Relaxed structures from a DFT study of Na on B's site in Al7BN8 (Cm)

They can include metastable forms and reference structures, such as a clean host or a free molecule. Learned potentials proposed many of the starting structures, and made any amorphous part.

A periodic cell (105 Al, 14 B, 120 N and 1 Na atoms, charge -2), relaxed in r2SCAN:
240
Lattice="9.7746 -9.1373 5.2844 -9.7746 -9.1373 -5.2844 4.8652 -9.1373 -10.5552" pbc="T T T"
N -1.686 -20.187 -13.365
N -1.685 -16.359 -13.367
Al -4.906 -16.7 -13.154
Al 0.031 -22.85 -13.121
Al 0.031 -13.7 -13.121
N 0.853 -21.348 -12.272
Na -2.342 -18.27 -12.333
N 0.534 -18.274 -12.272
N -4.249 -15.212 -12.274
N 0.854 -15.202 -12.271
Al -2.399 -15.122 -12.279
N 2.992 -21.325 -10.668
N 2.992 -15.224 -10.667
N -1.922 -12.171 -10.663
Al -4.909 -15.233 -10.56
Al -0.028 -12.185 -10.553
N 3.117 -24.356 -10.539
Al 0.109 -21.313 -10.534
Al 4.878 -21.327 -10.543
Al -0.017 -18.274 -10.464
N 3.105 -18.275 -10.537
N -1.773 -15.229 -10.528
Al 0.11 -15.236 -10.533
Al 4.878 -15.223 -10.543
N 3.117 -12.194 -10.539
Al 4.872 -9.137 -10.534
N -1.8 -18.274 -10.148
N 5.482 -25.9 -9.64
Al 2.478 -22.867 -9.642
N 5.496 -22.822 -9.627
N 0.644 -19.804 -9.614
Al 2.498 -19.777 -9.637
N 5.477 -19.818 -9.627
Al 2.498 -16.773 -9.636
N -4.309 -16.719 -9.621
N 0.644 -16.745 -9.613
N 5.477 -16.732 -9.627
N -4.285 -13.73 -9.639
Al -2.402 -13.732 -9.638
N 0.597 -13.68 -9.634
Al 2.478 -13.682 -9.642
N 5.496 -13.728 -9.627
N 0.587 -10.686 -9.644
Al 2.461 -10.709 -9.649
N 5.481 -10.65 -9.64
Al -2.415 -16.696 -9.549
Al 4.938 -22.842 -7.851
Al 0.05 -19.82 -7.855
Al 0.049 -16.73 -7.854
Al -4.817 -13.695 -7.86
Al 0.054 -13.721 -7.854
Al 4.938 -13.708 -7.851
Al -4.817 -10.668 -7.86
Al 4.869 -10.712 -7.87
N 3.021 -22.942 -7.804
N 7.892 -22.594 -7.763
N 7.91 -19.891 -7.793
Al 4.94 -19.78 -7.846
Al 9.823 -19.804 -7.844
N 3.029 -19.666 -7.789
N 3.029 -16.884 -7.789
Al 4.94 -16.77 -7.846
N 7.91 -16.658 -7.793
Al 9.823 -16.746 -7.845
N 7.892 -13.954 -7.763
N -1.856 -13.822 -7.793
N 3.021 -13.607 -7.804
N 2.962 -10.87 -7.819
N -6.734 -10.779 -7.818
Al 0.097 -10.64 -7.849
N -1.834 -10.53 -7.796
N 2.962 -7.404 -7.819
N -1.87 -16.558 -7.712
N 0.645 -21.323 -6.978
Al 2.485 -21.313 -6.977
N 5.683 -21.303 -7.009
B 7.334 -21.3 -7.009
N 10.414 -21.317 -6.986
N 0.798 -18.275 -7.013
B 2.441 -18.275 -7.001
N 5.53 -18.275 -6.98
Al 7.369 -18.275 -6.968
N 10.581 -18.275 -7.002
N -4.082 -15.223 -6.998
B -2.434 -15.237 -6.967
N 0.645 -15.227 -6.978
Al 2.485 -15.237 -6.977
N 5.683 -15.247 -7.009
B 7.334 -15.249 -7.009
N 10.415 -15.233 -6.986
Al 7.375 -12.289 -6.995
B -7.309 -12.211 -7.013
N -4.225 -12.182 -7.004
Al -2.384 -12.177 -6.981
N 0.793 -12.198 -7.007
B 2.42 -12.182 -7.018
N 5.526 -12.2 -6.989
N -4.056 -9.137 -7.024
B -2.411 -9.137 -7.002
N 0.728 -9.137 -6.999
Al 2.636 -9.137 -6.975
N 5.138 -9.137 -7.027
N -6.791 -12.219 -5.505
N 2.967 -18.275 -5.399
N 12.737 -18.275 -5.376
N -1.92 -15.214 -5.357
N 7.852 -15.242 -5.379
N 2.961 -12.181 -5.398
N -1.851 -9.137 -5.424
N 2.961 -6.094 -5.398
N 3.128 -21.316 -5.253
Al 5.008 -21.318 -5.251
Al 0.115 -18.275 -5.253
Al 4.87 -18.275 -5.266
Al -0.019 -15.225 -5.265
N 3.128 -15.233 -5.253
Al 5.008 -15.231 -5.252
Al 9.747 -15.227 -5.269
Al -4.89 -12.166 -5.281
N -1.746 -12.193 -5.255
Al 0.121 -12.194 -5.252
Al 4.865 -12.178 -5.276
N -6.631 -9.137 -5.251
Al -4.739 -9.138 -5.257
Al 0.046 -9.137 -5.291
Al 0.121 -6.081 -5.253
N 8.006 -18.274 -5.245
Al 9.879 -18.274 -5.248
N 8.001 -12.183 -5.244
N 3.042 -9.137 -5.171
Al 4.92 -9.137 -5.225
N 0.603 -19.822 -4.354
Al 2.487 -19.827 -4.365
N 5.496 -19.77 -4.352
Al -2.397 -16.781 -4.354
N 5.496 -16.779 -4.352
N 0.604 -16.729 -4.354
Al 2.487 -16.722 -4.364
N 10.362 -16.726 -4.36
Al 12.236 -16.703 -4.366
Al -2.408 -13.659 -4.35
N 0.614 -13.735 -4.352
Al 2.492 -13.733 -4.376
N 5.49 -13.681 -4.355
Al 7.371 -13.68 -4.354
Al -7.266 -10.706 -4.435
N -4.195 -10.677 -4.405
Al -2.344 -10.678 -4.386
Al -7.265 -7.569 -4.436
N -4.194 -7.598 -4.405
Al -2.344 -7.597 -4.386
N 0.614 -4.54 -4.352
Al 2.492 -4.542 -4.376
Al 7.38 -19.764 -4.349
Al 7.38 -16.786 -4.349
N -4.296 -13.671 -4.346
N 10.371 -13.732 -4.35
N 5.466 -10.693 -4.337
Al 7.36 -10.716 -4.265
N 0.586 -10.65 -4.339
Al 2.462 -10.641 -4.337
N 0.586 -7.625 -4.339
Al 2.463 -7.633 -4.337
Al 0.074 -16.763 -2.572
Al 9.871 -16.771 -2.564
Al 4.958 -16.743 -2.576
Al 0.073 -13.692 -2.579
Al 4.957 -13.716 -2.576
Al 9.828 -13.691 -2.571
Al -4.772 -10.728 -2.635
Al 0.054 -10.668 -2.562
Al 4.942 -10.652 -2.562
Al 0.054 -7.608 -2.563
Al 4.942 -7.622 -2.562
Al -4.772 -7.546 -2.635
Al 0.073 -4.584 -2.579
N -1.846 -16.879 -2.511
N 7.94 -16.881 -2.511
N 3.04 -16.633 -2.534
N 3.038 -13.81 -2.544
N -1.837 -13.582 -2.519
N 7.918 -13.59 -2.509
N -1.858 -10.773 -2.514
N 3.028 -10.536 -2.495
N 3.028 -7.739 -2.496
N -1.858 -7.502 -2.514
N -1.837 -4.693 -2.519
N 3.038 -4.465 -2.543
N 7.904 -10.855 -2.428
N 0.66 -18.275 -1.706
Al 2.505 -18.275 -1.7
Al -2.385 -15.224 -1.705
N 0.817 -15.222 -1.747
B 2.465 -15.201 -1.729
N 5.549 -15.23 -1.719
Al 7.391 -15.234 -1.696
N 10.568 -15.214 -1.723
B 12.195 -15.23 -1.734
B -2.424 -12.201 -1.7
N 0.657 -12.182 -1.708
Al 2.499 -12.184 -1.694
N 5.692 -12.189 -1.714
B 7.34 -12.175 -1.683
Al -2.451 -9.137 -1.698
N 0.82 -9.137 -1.727
B 2.45 -9.137 -1.705
N 5.541 -9.137 -1.706
Al 7.384 -9.137 -1.7
B -2.424 -6.074 -1.7
N 0.657 -6.093 -1.708
Al 2.499 -6.091 -1.694
Al -2.385 -3.051 -1.705
N 0.817 -3.054 -1.746
N 2.983 -15.193 -0.221
N 7.855 -12.199 -0.073
N 2.983 -9.138 -0.109
Al 0.13 -15.221 0.017
Al 4.884 -15.246 0.004
N 8.028 -15.219 0.029
N 3.129 -12.181 0.035
Al 5.005 -12.19 0.037
Al 9.755 -12.187 0.02
Al 0.118 -9.137 0.022
Al 4.882 -9.138 0.01
N 8.012 -9.137 0.04
N 3.129 -6.095 0.035
Al 5.005 -6.086 0.037
Al 0.13 -3.054 0.017
Al 7.366 -13.753 0.934
Al 2.514 -13.687 0.927
N 5.478 -13.742 0.938
Al 2.495 -10.687 0.924
N 5.496 -10.636 0.932
Al 7.378 -10.631 0.93
Al 2.495 -7.588 0.923
N 5.496 -7.639 0.932
Al 2.514 -4.588 0.927
Al 9.849 -10.649 2.713
N 7.929 -10.534 2.773
B 7.347 -9.137 3.58

A periodic cell (105 Al, 15 B and 120 N atoms), relaxed in r2SCAN:
240
Lattice="9.7746 -9.1373 5.2844 -9.7746 -9.1373 -5.2844 4.8652 -9.1373 -10.5552" pbc="T T T"
Al 0.058 -22.855 -13.138
Al 0.058 -19.787 -13.138
N -1.86 -19.673 -13.081
N -1.86 -16.877 -13.081
Al 0.058 -16.764 -13.138
Al -4.825 -16.741 -13.14
Al 0.058 -13.695 -13.138
N 0.809 -21.321 -12.295
B -2.444 -18.275 -12.279
N 0.645 -18.275 -12.274
N -4.237 -15.229 -12.276
Al -2.397 -15.229 -12.262
N 0.809 -15.229 -12.295
N 2.967 -21.321 -10.678
N -1.915 -18.274 -10.68
N 2.967 -15.229 -10.678
N -1.915 -12.183 -10.68
Al -0.015 -18.275 -10.557
Al -4.898 -15.228 -10.56
Al -0.015 -12.183 -10.557
N 3.125 -24.366 -10.535
Al 0.12 -21.321 -10.536
N 3.125 -18.275 -10.535
N -1.758 -15.229 -10.537
Al 0.12 -15.229 -10.536
N 3.125 -12.183 -10.535
N 5.486 -25.915 -9.634
Al 2.485 -22.876 -9.644
N 5.486 -22.818 -9.634
N 0.604 -19.772 -9.637
Al 2.486 -19.765 -9.645
N 5.486 -19.824 -9.634
N 0.604 -16.778 -9.637
Al 2.485 -16.785 -9.644
N -4.279 -16.725 -9.64
Al -2.398 -16.719 -9.647
N 5.486 -16.727 -9.634
N -4.279 -13.731 -9.64
Al -2.397 -13.738 -9.647
N 0.604 -13.68 -9.637
Al 2.486 -13.673 -9.645
N 5.486 -13.732 -9.634
N 0.604 -10.686 -9.637
Al 2.485 -10.693 -9.644
N 5.486 -10.635 -9.634
Al 4.95 -22.856 -7.855
Al 0.068 -19.81 -7.858
Al 4.95 -19.786 -7.855
Al 9.832 -19.81 -7.853
Al 4.95 -16.764 -7.855
Al 0.068 -16.74 -7.858
Al 9.832 -16.741 -7.853
Al -4.815 -13.694 -7.862
Al 0.068 -13.718 -7.858
Al 4.95 -13.695 -7.856
Al -4.816 -10.671 -7.862
Al 4.95 -10.672 -7.855
Al 0.067 -10.649 -7.858
N 3.032 -22.969 -7.799
N 7.915 -22.719 -7.796
N 7.915 -19.923 -7.797
N 3.032 -19.673 -7.799
N 3.032 -16.877 -7.799
N -1.85 -16.626 -7.802
N 7.915 -16.627 -7.796
N -1.85 -13.83 -7.802
N 7.915 -13.831 -7.797
N 3.032 -13.582 -7.799
N -6.733 -10.785 -7.804
N 3.032 -10.785 -7.799
N -1.85 -10.535 -7.802
N 3.032 -7.49 -7.799
N 0.655 -21.321 -6.993
Al 2.495 -21.321 -6.98
N 5.701 -21.321 -7.012
B 7.331 -21.321 -6.994
N 10.419 -21.321 -6.989
N 0.818 -18.275 -7.015
B 2.449 -18.275 -6.997
N 5.537 -18.275 -6.991
Al 7.378 -18.275 -6.978
N 10.583 -18.275 -7.01
N -4.064 -15.228 -7.018
B -2.434 -15.228 -7
N 0.655 -15.229 -6.993
Al 2.495 -15.23 -6.98
N 5.701 -15.229 -7.012
B 7.331 -15.229 -6.994
N 10.419 -15.229 -6.989
B -7.318 -12.183 -7.002
N -4.228 -12.182 -6.997
Al -2.387 -12.183 -6.984
N 0.818 -12.183 -7.015
B 2.449 -12.183 -6.997
N 5.537 -12.184 -6.991
Al 7.378 -12.183 -6.978
N -4.065 -9.136 -7.018
B -2.434 -9.137 -7
N 0.655 -9.138 -6.993
Al 2.495 -9.138 -6.98
N 5.701 -9.138 -7.013
N 2.977 -18.274 -5.398
N 12.742 -18.275 -5.393
N -1.907 -15.229 -5.401
N 7.859 -15.229 -5.396
N -6.789 -12.183 -5.404
N 2.977 -12.183 -5.398
N -1.907 -9.137 -5.401
N 2.977 -6.091 -5.398
N 3.134 -21.32 -5.255
Al 5.011 -21.32 -5.254
Al 0.129 -18.275 -5.257
Al 4.876 -18.274 -5.275
N 8.017 -18.274 -5.252
Al 9.894 -18.275 -5.252
Al -0.007 -15.229 -5.277
N 3.134 -15.228 -5.255
Al 5.011 -15.228 -5.254
Al 9.759 -15.229 -5.273
Al -4.89 -12.183 -5.281
N -1.749 -12.183 -5.258
Al 0.129 -12.183 -5.257
Al 4.876 -12.182 -5.275
N 8.017 -12.183 -5.252
N -6.632 -9.138 -5.26
Al -4.754 -9.138 -5.26
Al -0.007 -9.138 -5.277
N 3.134 -9.137 -5.255
Al 5.011 -9.137 -5.254
Al 0.129 -6.092 -5.257
N 0.613 -19.824 -4.358
Al 2.494 -19.83 -4.365
N 5.495 -19.771 -4.356
Al 7.377 -19.765 -4.363
Al -2.389 -16.784 -4.368
N 5.496 -16.777 -4.356
Al 7.377 -16.784 -4.362
N 0.613 -16.726 -4.358
Al 2.495 -16.719 -4.365
N 10.379 -16.726 -4.353
Al 12.26 -16.719 -4.36
N -4.27 -13.68 -4.361
Al -2.389 -13.673 -4.368
N 0.613 -13.732 -4.358
Al 2.494 -13.738 -4.365
N 5.495 -13.679 -4.356
Al 7.377 -13.673 -4.363
N 10.378 -13.732 -4.353
N -4.271 -10.687 -4.361
Al -2.389 -10.693 -4.368
N 5.496 -10.685 -4.356
Al 7.377 -10.692 -4.362
Al -7.272 -10.628 -4.371
N 0.613 -10.634 -4.358
Al 2.495 -10.627 -4.365
Al -7.272 -7.647 -4.371
N -4.27 -7.589 -4.361
Al -2.389 -7.581 -4.368
N 0.613 -7.641 -4.358
Al 2.494 -7.647 -4.365
N 0.613 -4.543 -4.358
Al 2.494 -4.536 -4.365
Al 0.076 -16.764 -2.579
Al 9.843 -16.764 -2.574
Al 4.959 -16.739 -2.577
Al 0.075 -13.694 -2.579
Al 4.959 -13.716 -2.577
Al 9.842 -13.694 -2.574
Al 0.076 -10.672 -2.579
Al 4.959 -10.648 -2.577
Al 0.075 -7.603 -2.579
Al 4.959 -7.625 -2.577
Al 0.076 -4.581 -2.579
N -1.842 -16.877 -2.523
N 7.925 -16.876 -2.517
N 3.042 -16.627 -2.52
N 3.041 -13.83 -2.52
N -1.842 -13.581 -2.523
N 7.924 -13.581 -2.518
N -1.842 -10.785 -2.523
N 7.925 -10.785 -2.517
N 3.042 -10.535 -2.52
N 3.041 -7.739 -2.52
N -1.842 -7.49 -2.523
N -1.842 -4.694 -2.523
N 3.042 -4.444 -2.52
N 0.663 -18.275 -1.715
Al 2.504 -18.274 -1.702
Al -2.38 -15.229 -1.705
N 0.826 -15.229 -1.737
B 2.457 -15.229 -1.718
N 5.546 -15.228 -1.713
Al 7.387 -15.228 -1.7
N 10.593 -15.229 -1.731
B 12.223 -15.229 -1.712
B -2.426 -12.183 -1.721
N 0.663 -12.183 -1.715
Al 2.504 -12.183 -1.702
N 5.71 -12.182 -1.734
B 7.34 -12.183 -1.715
Al -2.38 -9.137 -1.705
N 0.827 -9.137 -1.737
B 2.457 -9.137 -1.718
N 5.547 -9.136 -1.713
Al 7.388 -9.137 -1.7
B -2.426 -6.092 -1.721
N 0.663 -6.092 -1.715
Al 2.504 -6.091 -1.702
Al -2.379 -3.046 -1.705
N 0.826 -3.046 -1.737
N 2.985 -15.229 -0.12
N 7.868 -12.183 -0.117
N 2.985 -9.137 -0.12
Al 0.137 -15.229 0.022
Al 4.885 -15.229 0.003
N 8.026 -15.229 0.026
Al 0.002 -12.184 0.001
N 3.143 -12.184 0.024
Al 5.02 -12.183 0.024
Al 9.767 -12.183 0.007
Al 0.137 -9.138 0.022
Al 4.885 -9.137 0.003
N 8.026 -9.137 0.026
Al 0.002 -6.092 0.001
N 3.143 -6.092 0.024
Al 5.02 -6.092 0.024
Al 0.137 -3.046 0.022
Al 0.002 -0.001 0.001
Al 2.502 -13.674 0.914
N 5.504 -13.732 0.923
Al 7.385 -13.739 0.916
Al 2.502 -10.693 0.913
N 5.504 -10.634 0.923
Al 7.386 -10.627 0.916
Al 2.502 -7.582 0.914
N 5.504 -7.641 0.923
Al 2.502 -4.601 0.913
Al 9.85 -10.648 2.705
N 7.932 -10.535 2.761
B 7.348 -9.137 3.564

A periodic cell (105 Al, 14 B, 120 N and 1 Na atoms, charge -1, atomic moments summing to 0.7 μB), relaxed in r2SCAN:
240
Lattice="9.7746 -9.1373 5.2844 -9.7746 -9.1373 -5.2844 4.8652 -9.1373 -10.5552" pbc="T T T"
N -1.7 -20.18 -13.36
N -1.701 -16.371 -13.36
Al -4.904 -16.665 -13.176
Al 0.034 -22.857 -13.122
Al 0.034 -13.694 -13.122
N 0.847 -21.349 -12.273
Na -2.295 -18.276 -12.333
N 0.523 -18.275 -12.274
N -4.25 -15.211 -12.271
N 0.847 -15.201 -12.273
Al -2.398 -15.115 -12.277
N 2.986 -21.327 -10.667
N 2.986 -15.223 -10.667
N -1.923 -12.17 -10.665
Al -4.907 -15.224 -10.555
Al -0.029 -12.183 -10.553
N 3.117 -24.361 -10.534
Al 0.109 -21.317 -10.533
Al 4.875 -21.325 -10.546
Al -0.018 -18.275 -10.465
N 3.098 -18.275 -10.539
N -1.775 -15.228 -10.529
Al 0.109 -15.233 -10.533
Al 4.874 -15.225 -10.546
N 3.118 -12.188 -10.534
Al 4.868 -9.137 -10.545
N -1.819 -18.275 -10.154
Al 2.46 -10.699 -9.66
N 5.482 -25.904 -9.64
Al 2.476 -22.871 -9.642
N 5.492 -22.823 -9.627
N 0.635 -19.802 -9.615
Al 2.494 -19.777 -9.637
N 5.474 -19.818 -9.629
Al 2.493 -16.773 -9.637
N -4.305 -16.711 -9.614
N 0.635 -16.748 -9.614
N 5.474 -16.732 -9.629
N -4.284 -13.728 -9.638
Al -2.402 -13.728 -9.637
N 0.596 -13.678 -9.633
Al 2.476 -13.679 -9.642
N 5.492 -13.727 -9.628
N 0.589 -10.684 -9.638
N 5.483 -10.646 -9.641
Al -2.409 -16.684 -9.539
Al 4.939 -22.835 -7.852
Al -4.821 -13.694 -7.859
Al 0.055 -13.72 -7.854
Al 4.939 -13.716 -7.852
Al -4.821 -10.668 -7.86
Al 4.872 -10.749 -7.892
Al 0.072 -10.647 -7.853
N 3.021 -22.958 -7.799
N 7.893 -22.597 -7.768
N 7.908 -19.893 -7.794
Al 0.054 -19.821 -7.85
Al 4.938 -19.778 -7.848
Al 9.822 -19.804 -7.846
N 3.027 -19.668 -7.792
N 3.027 -16.882 -7.792
Al 4.938 -16.772 -7.848
Al 0.053 -16.73 -7.85
N 7.907 -16.657 -7.794
Al 9.821 -16.746 -7.846
N 7.892 -13.953 -7.768
N -1.856 -13.82 -7.792
N 3.02 -13.592 -7.799
N -6.737 -10.781 -7.818
N 2.974 -10.827 -7.811
N -1.847 -10.532 -7.795
N 2.973 -7.448 -7.812
N -1.867 -16.561 -7.711
N 0.647 -21.327 -6.979
Al 2.486 -21.315 -6.977
N 5.682 -21.302 -7.009
B 7.334 -21.296 -7.011
N 10.415 -21.315 -6.984
N 0.798 -18.275 -7.013
B 2.439 -18.275 -6.999
N 5.528 -18.275 -6.981
Al 7.367 -18.275 -6.968
N 10.581 -18.275 -7.002
B 7.333 -15.254 -7.011
N -4.081 -15.22 -6.997
B -2.434 -15.233 -6.963
N 0.647 -15.223 -6.979
Al 2.486 -15.236 -6.977
N 5.682 -15.248 -7.009
N 10.415 -15.235 -6.984
Al 7.377 -12.299 -6.993
B -7.312 -12.21 -7.016
N -4.23 -12.182 -7.002
Al -2.391 -12.179 -6.979
N 0.802 -12.191 -7.008
B 2.424 -12.193 -6.999
N 5.525 -12.203 -6.987
N -4.062 -9.137 -7.022
B -2.425 -9.137 -7.001
N 0.68 -9.138 -6.996
Al 2.532 -9.138 -6.979
N 5.182 -9.138 -7.012
N -6.795 -12.221 -5.503
N 2.966 -18.275 -5.402
N 12.737 -18.275 -5.382
N -1.92 -15.212 -5.361
N 7.851 -15.243 -5.381
N 2.964 -12.181 -5.4
N -1.869 -9.137 -5.418
N 2.964 -6.094 -5.4
N 3.128 -21.318 -5.254
Al 5.006 -21.315 -5.252
Al 0.115 -18.275 -5.253
Al 4.867 -18.275 -5.268
Al 9.875 -18.275 -5.25
Al -0.02 -15.225 -5.266
N 3.127 -15.231 -5.254
Al 5.006 -15.234 -5.252
Al 9.745 -15.23 -5.269
Al -4.895 -12.17 -5.283
N -1.748 -12.188 -5.255
Al 0.119 -12.191 -5.252
Al 4.868 -12.189 -5.271
N -6.636 -9.138 -5.252
Al -4.744 -9.138 -5.259
Al 0.017 -9.138 -5.282
Al 0.119 -6.085 -5.252
N 8.004 -18.275 -5.243
N 7.999 -12.185 -5.245
N 3.073 -9.137 -5.213
Al 4.949 -9.138 -5.169
N 0.604 -19.823 -4.357
Al 2.486 -19.827 -4.367
N 5.491 -19.77 -4.352
Al 7.372 -19.764 -4.352
Al -2.398 -16.78 -4.356
N 5.491 -16.78 -4.351
Al 7.371 -16.786 -4.351
N 0.604 -16.727 -4.356
Al 2.486 -16.722 -4.366
N 10.363 -16.729 -4.354
Al 12.235 -16.713 -4.376
Al -2.409 -13.659 -4.351
N 0.612 -13.731 -4.355
Al 2.489 -13.737 -4.373
N 5.49 -13.685 -4.354
Al 7.372 -13.685 -4.353
Al -7.263 -10.707 -4.443
N -4.208 -10.68 -4.403
Al -2.358 -10.681 -4.383
Al -7.263 -7.569 -4.444
N -4.209 -7.596 -4.403
Al -2.359 -7.594 -4.383
N 0.612 -4.544 -4.355
Al 2.489 -4.537 -4.373
N -4.297 -13.67 -4.347
N 10.37 -13.734 -4.349
N 5.469 -10.702 -4.33
Al 7.366 -10.729 -4.255
N 0.594 -10.643 -4.345
Al 2.47 -10.643 -4.344
N 0.594 -7.633 -4.345
Al 2.469 -7.631 -4.344
Al 0.072 -16.763 -2.576
Al 9.846 -16.766 -2.568
Al 4.953 -16.743 -2.575
Al 0.07 -13.691 -2.581
Al 4.954 -13.718 -2.575
Al 9.829 -13.693 -2.57
Al -4.774 -10.732 -2.634
Al 0.052 -10.667 -2.566
Al 4.942 -10.657 -2.551
Al 0.051 -7.609 -2.565
Al 4.942 -7.617 -2.551
Al -4.775 -7.544 -2.634
Al 0.07 -4.585 -2.581
N -1.847 -16.879 -2.514
N 7.928 -16.879 -2.511
N 3.037 -16.631 -2.533
N 3.035 -13.811 -2.544
N -1.84 -13.581 -2.518
N 7.918 -13.593 -2.508
N -1.863 -10.773 -2.516
N 3.028 -10.534 -2.506
N 3.028 -7.74 -2.507
N -1.864 -7.503 -2.516
N -1.84 -4.694 -2.518
N 3.036 -4.464 -2.544
N 7.908 -10.852 -2.426
N 0.659 -18.275 -1.71
Al 2.504 -18.275 -1.704
Al -2.385 -15.226 -1.705
N 0.814 -15.222 -1.748
B 2.462 -15.202 -1.731
N 5.544 -15.229 -1.718
Al 7.383 -15.232 -1.694
N 10.576 -15.222 -1.724
B 12.198 -15.219 -1.714
B -2.427 -12.203 -1.701
N 0.654 -12.18 -1.712
Al 2.495 -12.183 -1.698
N 5.693 -12.192 -1.713
B 7.341 -12.179 -1.679
Al -2.455 -9.138 -1.699
N 0.816 -9.138 -1.729
B 2.446 -9.137 -1.707
N 5.54 -9.137 -1.706
Al 7.384 -9.138 -1.693
B -2.427 -6.072 -1.701
N 0.654 -6.095 -1.712
Al 2.495 -6.091 -1.698
N 0.814 -3.053 -1.749
Al -2.385 -3.049 -1.705
N 2.979 -15.192 -0.218
N 7.855 -12.2 -0.077
N 2.98 -9.138 -0.116
Al 0.13 -15.219 0.011
Al 4.88 -15.243 0.001
N 8.026 -15.224 0.03
N 3.128 -12.179 0.03
Al 5.004 -12.19 0.038
Al 9.754 -12.188 0.019
Al 0.114 -9.138 0.021
Al 4.88 -9.138 0.012
N 8.012 -9.137 0.041
N 3.128 -6.097 0.03
Al 5.004 -6.085 0.038
Al 0.13 -3.056 0.01
Al 7.366 -13.753 0.933
Al 2.511 -13.681 0.923
N 5.478 -13.743 0.938
Al 2.492 -10.686 0.92
N 5.494 -10.638 0.931
Al 7.377 -10.632 0.928
Al 2.492 -7.589 0.92
N 5.494 -7.638 0.931
Al 2.511 -4.594 0.923
Al 9.847 -10.649 2.708
N 7.928 -10.533 2.771
B 7.345 -9.137 3.568
